Relaxed surfaces of TiGeSi (Cmcm)

Miller indices refer to the conventional cell with roughly a = 3.6 Å, b = 14.1 Å, c = 3.6 Å. A slab's termination, or an adsorbate's site, needn't be the most stable one. Unless it was free, the lattice is the bulk crystal's, which may come from another functional.

A (131) slab (8 Ge, 8 Si and 8 Ti atoms), relaxed in r2SCAN:
24
Lattice="5.0798 0 0 -1.3049 8.0069 0 0 0 21.7431" pbc="T T F"
Ge 0.592 1.774 7.162
Ge 0.65 7.646 7.336
Si -0.661 4.623 7.528
Si 1.923 4.609 7.547
Ti 3.198 7.038 7.544
Ti 3.16 2.247 7.785
Ge 3.179 0.373 9.565
Ti 0.64 5.804 9.609
Si 4.455 3.411 9.738
Ti 0.681 1.038 9.835
Si 1.916 3.416 9.759
Ge 3.186 6.206 9.906
Ge -0.67 7.392 11.838
Ti 3.141 4.552 11.908
Si 1.905 2.174 11.984
Si 4.446 2.179 12.006
Ti 1.876 7.793 12.134
Ge 0.643 5.217 12.178
Ti 0.662 3.343 13.958
Si 1.898 0.981 14.196
Si 4.483 0.967 14.215
Ti -0.682 6.559 14.199
Ge 1.866 5.951 14.407
Ge 3.229 3.816 14.581

A (131) slab with O added as an adsorbate (16 Ge, 1 O, 16 Si and 16 Ti atoms), relaxed in r2SCAN with the first 24 atoms held:
49
Lattice="3.7749 8.0069 0 -10.1596 0 0 0 0 21.7431" pbc="T T F"
Ge -4.488 1.774 5.912
Ge 0.592 1.774 5.912
Ge -4.429 7.646 6.086
Ge 0.65 7.646 6.086
Si -5.741 4.623 6.278
Si -3.157 4.609 6.297
Si -0.661 4.623 6.278
Si 1.923 4.609 6.297
Ti -1.882 7.038 6.294
Ti 3.198 7.038 6.294
Ti -7 2.247 6.535
Ti -1.92 2.247 6.535
Ge -6.981 0.373 8.315
Ge -1.901 0.373 8.315
Ti -4.44 5.804 8.359
Ti 0.64 5.804 8.359
Si -8.243 3.416 8.509
Si -5.704 3.411 8.488
Si -3.164 3.416 8.509
Si -0.625 3.411 8.488
Ti -9.479 1.038 8.585
Ti -4.399 1.038 8.585
Ge -6.973 6.206 8.656
Ge -1.893 6.206 8.656
Ti -6.999 4.548 10.642
Ge -0.671 7.373 10.58
Si -8.255 2.198 10.654
Si -3.149 2.158 10.738
Si -0.629 2.179 10.698
Ti -1.931 4.55 10.664
Ge -5.753 7.393 10.66
Si -5.683 2.186 10.754
Ge -4.447 5.196 10.917
Ge 0.628 5.179 10.865
Ti -3.21 7.823 10.944
Ti 1.886 7.796 10.9
Ti -4.376 3.326 12.717
Ti 0.649 3.331 12.701
Si -3.12 0.991 12.948
Si -8.047 1.287 12.855
Ti -0.687 6.545 12.945
Si -5.573 0.971 12.987
Ge 1.811 5.797 13.043
Si -0.643 1.099 13.095
Ge -3.23 5.936 13.117
Ti -5.847 6.531 13.074
Ge -6.892 3.79 13.348
Ge -1.835 3.848 13.388
O 3.717 7.902 14.134

A (131) slab with O added as an adsorbate (16 Ge, 1 O, 16 Si and 16 Ti atoms), relaxed in r2SCAN with the first 24 atoms held:
49
Lattice="3.7749 8.0069 0 -10.1596 0 0 0 0 21.7431" pbc="T T F"
Ge -4.488 1.774 5.912
Ge 0.592 1.774 5.912
Ge -4.429 7.646 6.086
Ge 0.65 7.646 6.086
Si -5.741 4.623 6.278
Si -3.157 4.609 6.297
Si -0.661 4.623 6.278
Si 1.923 4.609 6.297
Ti -1.882 7.038 6.294
Ti 3.198 7.038 6.294
Ti -7 2.247 6.535
Ti -1.92 2.247 6.535
Ge -6.981 0.373 8.315
Ge -1.901 0.373 8.315
Ti -4.44 5.804 8.359
Ti 0.64 5.804 8.359
Si -8.243 3.416 8.509
Si -5.704 3.411 8.488
Si -3.164 3.416 8.509
Si -0.625 3.411 8.488
Ti -9.479 1.038 8.585
Ti -4.399 1.038 8.585
Ge -6.973 6.206 8.656
Ge -1.893 6.206 8.656
Ge -5.735 7.353 10.584
Ge -0.659 7.39 10.585
Si -8.262 2.174 10.694
Si -0.617 2.188 10.688
Ti -7.018 4.542 10.651
Ti -1.924 4.548 10.662
Si -5.715 2.162 10.798
Si -3.156 2.154 10.778
Ge -4.436 5.137 10.865
Ge 0.646 5.237 10.886
Ti -3.209 7.805 10.917
Ti 1.905 7.817 10.921
Ti 0.656 3.416 12.662
Ti -4.397 3.342 12.751
Ti -5.766 6.437 12.922
Si -5.686 0.954 13.04
Si -3.147 0.968 13.04
Si -8.18 1.222 13.008
Si -0.668 1.182 12.975
Ge -3.211 5.923 13.046
Ti -0.679 6.572 12.962
Ge 1.856 5.922 13.114
Ge -6.918 3.85 13.357
Ge -1.833 3.874 13.395
O -9.496 0.198 13.761

A (131) slab (16 Ge, 16 Si and 16 Ti atoms), relaxed in r2SCAN with the first 24 atoms held:
48
Lattice="3.7749 8.0069 0 -10.1596 0 0 0 0 21.7431" pbc="T T F"
Ge -4.488 1.774 5.912
Ge 0.592 1.774 5.912
Ge -4.429 7.646 6.086
Ge 0.65 7.646 6.086
Si -5.741 4.623 6.278
Si -3.157 4.609 6.297
Si -0.661 4.623 6.278
Si 1.923 4.609 6.297
Ti -1.882 7.038 6.294
Ti 3.198 7.038 6.294
Ti -7 2.247 6.535
Ti -1.92 2.247 6.535
Ge -6.981 0.373 8.315
Ge -1.901 0.373 8.315
Ti -4.44 5.804 8.359
Ti 0.64 5.804 8.359
Si -8.243 3.416 8.509
Si -5.704 3.411 8.488
Si -3.164 3.416 8.509
Si -0.625 3.411 8.488
Ti -9.479 1.038 8.585
Ti -4.399 1.038 8.585
Ge -6.973 6.206 8.656
Ge -1.893 6.206 8.656
Ge -5.748 7.391 10.588
Ge -0.668 7.392 10.588
Si -8.253 2.174 10.73
Si -3.172 2.173 10.73
Ti -7.02 4.551 10.657
Ti -1.939 4.552 10.657
Si -5.71 2.18 10.755
Si -0.631 2.181 10.756
Ge -4.436 5.215 10.927
Ge 0.646 5.22 10.933
Ti -3.202 7.794 10.89
Ti 1.88 7.79 10.881
Ti -4.412 3.336 12.706
Ti 0.668 3.338 12.704
Si -8.259 0.984 12.938
Si -3.169 0.978 12.94
Ti -5.755 6.558 12.948
Si -5.664 0.964 12.96
Si -0.593 0.957 12.964
Ti -0.675 6.562 12.951
Ge -3.207 5.94 13.152
Ge 1.872 5.952 13.162
Ge -6.924 3.817 13.328
Ge -1.844 3.813 13.329
